Relaxed crystal structures

Sc2Ni2Si (Cmce), relaxed in r2SCAN:
{"group": "Cmce", "cell": {"a": 5.042, "b": 8.884, "c": 6.855}, "sites": [["Sc", "8f", 0, 0.1656, 0.4041], ["Ni", "8e", 0.25, 0.4051, 0.25], ["Si", "4a", 0, 0, 0]]}

Sc2Ni2Si (Fdd2), relaxed in r2SCAN:
{"group": "Fdd2", "cell": {"a": 8.687, "b": 14.249, "c": 4.971}, "sites": [["Sc", "16b", 0.1665, 0.0486, 0.494], ["Ni", "16b", 0.1681, 0.1232, 0.9883], ["Si", "8a", 0, 0, -0.0093]]}
